Relaxed structures: SnO on WS2

In the stack, the two sheets are strained by up to about 3% to share a cell.

The stack (O22S36Sn22W18), relaxed in r2SCAN+rVV10:
98
Lattice="8.4001 0 0 3.4799 18.594 0 0 0 23.2612" pbc="T T F"
S 6.599 0.344 6.996
S 1.192 1.377 6.997
S 4.185 2.41 6.997
S 7.179 3.444 6.997
S 1.772 4.476 6.997
S 4.766 5.51 6.997
S 7.759 6.543 6.997
S 2.352 7.576 6.997
S 5.345 8.608 6.998
S 8.339 9.641 6.997
S 2.932 10.674 6.998
S 5.926 11.707 6.996
S 8.919 12.741 6.995
S 3.512 13.773 6.996
S 6.506 14.807 6.997
S 9.499 15.84 6.998
S 4.092 16.873 6.998
S 7.085 17.905 6.997
W 8.398 0 8.563
W 2.991 1.033 8.562
W 5.985 2.066 8.562
W 8.978 3.099 8.562
W 3.572 4.132 8.562
W 6.566 5.164 8.563
W 9.558 6.197 8.563
W 4.151 7.23 8.564
W 7.145 8.263 8.565
W 10.139 9.297 8.565
W 4.732 10.33 8.564
W 7.726 11.363 8.561
W 10.718 12.395 8.56
W 5.312 13.428 8.561
W 8.305 14.461 8.563
W 11.298 15.494 8.564
W 5.892 16.528 8.565
W 8.885 17.561 8.564
S 6.598 0.347 10.128
S 1.19 1.379 10.127
S 4.184 2.41 10.129
S 7.179 3.443 10.131
S 1.774 4.476 10.13
S 4.768 5.509 10.129
S 7.759 6.541 10.129
S 2.351 7.575 10.132
S 5.345 8.608 10.133
S 8.338 9.642 10.133
S 2.933 10.676 10.131
S 5.927 11.709 10.125
S 8.919 12.74 10.122
S 3.511 13.771 10.125
S 6.505 14.805 10.131
S 9.499 15.839 10.133
S 4.092 16.873 10.133
S 7.085 17.907 10.131
Sn 1.998 1.014 13.901
Sn 5.368 2.706 13.9
Sn 8.736 4.396 13.9
Sn 3.707 6.087 13.9
Sn 7.079 7.778 13.899
Sn 2.049 9.466 13.899
Sn 5.419 11.155 13.902
Sn 8.791 12.848 13.904
Sn 3.763 14.54 13.902
Sn 7.134 16.229 13.899
Sn 10.505 17.917 13.9
O 0.31 0.171 15.078
O 6.196 1.015 15.079
O 3.682 1.861 15.078
O 1.166 2.706 15.079
O 7.052 3.551 15.079
O 4.537 4.396 15.078
O 2.023 5.24 15.078
O 7.908 6.087 15.079
O 5.394 6.931 15.078
O 2.879 7.777 15.079
O 8.765 8.622 15.079
O 6.25 9.467 15.08
O 3.735 10.312 15.078
O 9.621 11.157 15.08
O 7.106 12.003 15.078
O 4.592 12.848 15.08
O 10.478 13.693 15.078
O 7.963 14.538 15.08
O 5.448 15.384 15.078
O 11.334 16.229 15.081
O 8.819 17.074 15.078
O 6.305 17.919 15.08
Sn 4.51 0.17 16.259
Sn 7.881 1.861 16.258
Sn 2.852 3.551 16.258
Sn 6.223 5.241 16.258
Sn 9.594 6.931 16.258
Sn 4.565 8.622 16.258
Sn 7.936 10.312 16.258
Sn 2.906 12.002 16.259
Sn 6.277 13.693 16.259
Sn 9.648 15.383 16.259
Sn 4.618 17.074 16.258
